Relaxed structures: Fm-3m Ca(110) on Pbcn AlTaO4(010)

5 cells of Ca(110) on 5 of AlTaO4(010), with [1-1-2] along [10-1]; the film is strained by +1.4% and −4.2% in the plane and +1.3% along its normal. The learned potential PET-MAD placed the film on the substrate, for up to three pairs of terminations. DFT then relaxed up to 6 Å on each side of the interface, with the rest of the substrate held and the rest of the film rigid, and the same atoms of each slab alone.

The interface (Al40Ca30O160Ta40), relaxed in r2SCAN+rVV10:
270
Lattice="4.4625 4.7488 0 -13.3875 9.4976 0 0 0 46.08" pbc="T T F"
O -1.179 2.503 6.593
O -3.282 4.622 6.592
O 1.18 4.622 6.592
O -10.104 7.251 6.593
O -5.641 7.251 6.593
O -1.179 7.251 6.593
O -12.207 9.371 6.592
O -7.745 9.371 6.592
O -3.282 9.371 6.592
O -10.104 12 6.593
Al 0 1.188 6.954
Al -4.462 5.936 6.954
Al 0 5.936 6.954
Al -8.925 10.685 6.954
Al -4.462 10.685 6.954
Ta -2.231 3.562 7.775
Ta 2.231 3.562 7.775
Ta -11.156 8.311 7.775
Ta -6.694 8.311 7.775
Ta -2.231 8.311 7.775
O 0.965 2.085 8.134
O -5.427 5.04 8.135
O -0.965 5.04 8.135
O 3.498 5.04 8.135
O -7.961 6.834 8.134
O -3.498 6.834 8.134
O 0.965 6.834 8.134
O -9.89 9.789 8.135
O -5.427 9.789 8.135
O -7.96 11.583 8.134
O -1.238 2.721 9.512
O -3.224 4.404 9.513
O 1.238 4.404 9.513
O -10.164 7.47 9.512
O -5.701 7.47 9.512
O -1.239 7.47 9.512
O -12.149 9.152 9.513
O -7.687 9.152 9.513
O -3.224 9.152 9.513
O -10.164 12.219 9.512
Ta -0.001 1.187 9.814
Ta -4.463 5.936 9.814
Ta -0.001 5.936 9.814
Ta -8.926 10.685 9.814
Ta -4.463 10.685 9.814
Al -2.232 3.561 10.88
Al 2.231 3.561 10.88
Al -11.157 8.31 10.88
Al -6.694 8.31 10.88
Al -2.232 8.31 10.88
O 1.19 2.018 11.019
O -5.65 5.104 11.021
O -1.188 5.104 11.021
O 3.275 5.104 11.021
O -7.735 6.766 11.019
O -3.273 6.766 11.019
O 1.19 6.766 11.019
O -10.113 9.853 11.021
O -5.65 9.853 11.021
O -7.735 11.515 11.019
O -1.193 2.737 12.298
O -3.27 4.386 12.298
O 1.193 4.386 12.298
O -10.118 7.486 12.298
O -5.655 7.486 12.298
O -1.193 7.486 12.298
O -12.195 9.134 12.298
O -7.732 9.134 12.298
O -3.27 9.134 12.298
O -10.118 12.235 12.298
Al -6.694 5.936 12.386
Al -2.231 5.936 12.386
Al 2.231 5.936 12.386
Al -11.156 10.685 12.386
Al -6.694 10.685 12.386
Ta -4.463 3.562 13.549
Ta 0 3.562 13.549
Ta -8.925 8.31 13.549
Ta -4.463 8.31 13.549
Ta -8.925 13.059 13.549
O 1.221 1.987 13.763
O -5.683 5.136 13.763
O -1.221 5.136 13.763
O 3.242 5.136 13.763
O -7.704 6.736 13.763
O -3.242 6.736 13.763
O 1.221 6.736 13.763
O -10.146 9.885 13.763
O -5.683 9.885 13.763
O -7.704 11.485 13.763
O -1.01 2.762 15.177
O -3.452 4.362 15.177
O 1.01 4.362 15.177
O -9.935 7.51 15.177
O -5.473 7.51 15.177
O -1.01 7.51 15.177
O -12.377 9.11 15.177
O -7.915 9.11 15.177
O -3.452 9.11 15.177
O -9.935 12.259 15.177
Ta -6.694 5.936 15.391
Ta -2.231 5.936 15.391
Ta 2.231 5.936 15.391
Ta -11.156 10.685 15.391
Ta -6.694 10.685 15.391
O 1.039 2.011 16.642
Al -4.463 3.562 16.554
Al 0 3.562 16.554
O -5.501 5.112 16.642
O -1.039 5.112 16.642
O 3.424 5.112 16.642
O -7.886 6.76 16.642
O -3.424 6.76 16.642
O 1.039 6.76 16.642
Al -8.925 8.31 16.554
Al -4.463 8.31 16.554
O -9.964 9.861 16.642
O -5.501 9.861 16.642
O -7.886 11.509 16.642
Al -8.925 13.059 16.554
O -1.039 2.737 17.928
O -3.424 4.386 17.928
O 1.039 4.386 17.928
O -9.964 7.486 17.928
O -5.501 7.486 17.928
O -1.039 7.486 17.928
O -12.349 9.134 17.928
O -7.886 9.134 17.928
O -3.424 9.134 17.928
O -9.964 12.235 17.928
Al 0 1.187 18.015
Al -4.463 5.936 18.015
Al 0 5.936 18.015
Al -8.925 10.685 18.015
Al -4.463 10.685 18.015
Ta -2.231 3.562 19.179
Ta 2.231 3.562 19.179
Ta -11.156 8.31 19.179
Ta -6.694 8.31 19.179
Ta -2.231 8.31 19.179
O 1.01 1.987 19.393
O -5.473 5.136 19.393
O -1.01 5.136 19.393
O 3.452 5.136 19.393
O -7.915 6.736 19.393
O -3.452 6.736 19.393
O 1.01 6.736 19.393
O -9.935 9.885 19.393
O -5.473 9.885 19.393
O -7.915 11.485 19.393
O -1.221 2.762 20.806
O -3.242 4.362 20.806
O 1.221 4.362 20.806
O -10.146 7.51 20.806
O -5.683 7.51 20.806
O -1.221 7.51 20.806
O -12.167 9.11 20.806
O -7.704 9.11 20.806
O -3.242 9.11 20.806
O -10.146 12.259 20.806
Ta 0 1.187 21.02
Ta -4.463 5.936 21.02
Ta 0 5.936 21.02
Ta -8.925 10.685 21.02
Ta -4.463 10.685 21.02
Al -2.231 3.562 22.184
Al 2.231 3.562 22.184
Al -11.156 8.31 22.184
Al -6.694 8.31 22.184
Al -2.231 8.31 22.184
O 1.193 2.011 22.271
O -5.655 5.112 22.271
O -1.193 5.112 22.271
O 3.27 5.112 22.271
O -7.732 6.76 22.271
O -3.27 6.76 22.271
O 1.193 6.76 22.271
O -10.118 9.861 22.271
O -5.655 9.861 22.271
O -7.732 11.509 22.271
O -10.114 7.478 23.525
O -7.734 9.143 23.526
O -1.171 2.752 23.574
O -3.29 4.373 23.577
O 1.196 4.392 23.586
O -5.661 7.478 23.559
O -1.194 7.482 23.587
O -12.188 9.143 23.557
O -3.28 9.126 23.552
Al -6.694 10.685 23.648
O -10.107 12.244 23.55
Al -6.706 5.936 23.655
Al -2.246 5.935 23.664
Al 2.248 5.938 23.663
Al -11.143 10.686 23.654
Ta -8.925 8.31 24.737
Ta -4.477 3.571 24.84
Ta 0.016 3.554 24.838
Ta -4.459 8.301 24.799
Ta -8.928 13.07 24.796
O 1.268 2.016 25.044
O -5.728 5.108 25.046
O -1.259 5.102 25.039
O 3.265 5.14 25.032
O -7.731 6.748 25
O -3.261 6.734 25.035
O 1.264 6.773 25.039
O -10.118 9.874 24.999
O -5.701 9.862 25.01
O -7.686 11.509 25.008
O -9.918 7.477 26.406
O -7.931 9.148 26.406
O -3.568 9.165 26.442
O -9.822 12.206 26.438
O -0.874 2.731 26.506
O -3.584 4.397 26.511
O 0.93 4.513 26.501
O -0.92 7.361 26.504
O -5.485 7.457 26.464
O -12.36 9.162 26.459
Ta -6.73 5.926 26.688
Ta -2.227 5.854 26.691
Ta 2.231 6.023 26.69
Ta -11.119 10.694 26.687
Ta -6.694 10.687 26.661
Al -8.924 8.313 27.637
Al -4.544 8.295 27.767
Al -8.845 13.076 27.757
O 1.324 2.187 27.918
Al -4.588 3.54 27.879
Al 0.135 3.586 27.872
O -5.794 4.931 27.923
O 3.302 4.967 27.854
O -3.29 6.909 27.863
O -7.821 6.917 27.953
O -10.026 9.71 27.956
O -5.624 9.811 27.964
O -7.765 11.566 27.964
O -3.092 2.26 28.061
O -1.348 4.867 28.05
Ca -9.085 10.698 29.701
Ca -4.292 10.684 29.7
Ca -2.225 3.585 29.757
Ca 2.799 4.732 29.942
Ca -2.746 7.219 29.934
Ca -6.36 8.558 31.536
Ca -7.004 12.837 31.54
Ca 0.82 2.239 31.57
Ca -5.226 4.944 31.572
Ca 0.014 5.961 31.808
Ca -8.529 6.355 33.589
Ca -9.277 10.296 33.594
Ca -2.208 3.581 33.654
Ca 3.16 4.54 33.668
Ca -3.109 7.378 33.666
Ca 0.917 2.156 35.628
Ca -5.33 5.006 35.628
Ca 0.025 5.955 35.628
Ca -6.223 8.805 35.628
Ca -7.115 12.604 35.628
Ca -2.209 3.585 37.565
Ca 3.146 4.535 37.565
Ca -8.456 6.434 37.565
Ca -3.101 7.384 37.565
Ca -9.349 10.233 37.565
Ca 0.916 2.159 39.489
Ca -5.332 5.008 39.489
Ca 0.023 5.958 39.489
Ca -6.224 8.807 39.489
Ca -7.117 12.606 39.489

The strained slab of Fm-3m Ca(110) alone (Ca30), relaxed in r2SCAN+rVV10:
30
Lattice="4.4625 4.7488 0 -13.3875 9.4976 0 0 0 23.04" pbc="T T F"
Ca -2.172 3.581 6.656
Ca 3.18 4.529 6.657
Ca -8.432 6.427 6.658
Ca -3.061 7.379 6.657
Ca -9.304 10.23 6.656
Ca 0.951 2.155 8.583
Ca -5.298 5.006 8.582
Ca 0.059 5.956 8.584
Ca -6.191 8.801 8.584
Ca -7.081 12.607 8.584
Ca -2.17 3.577 10.515
Ca 3.184 4.527 10.517
Ca -8.419 6.425 10.517
Ca -3.064 7.376 10.517
Ca -9.309 10.226 10.516
Ca 0.954 2.15 12.524
Ca -5.294 4.999 12.524
Ca 0.061 5.949 12.524
Ca -6.186 8.798 12.524
Ca -7.079 12.597 12.524
Ca -2.172 3.578 14.46
Ca 3.183 4.528 14.46
Ca -8.419 6.428 14.46
Ca -3.064 7.378 14.46
Ca -9.312 10.227 14.46
Ca 0.953 2.152 16.384
Ca -5.295 5.002 16.384
Ca 0.06 5.952 16.384
Ca -6.187 8.801 16.384
Ca -7.08 12.6 16.384
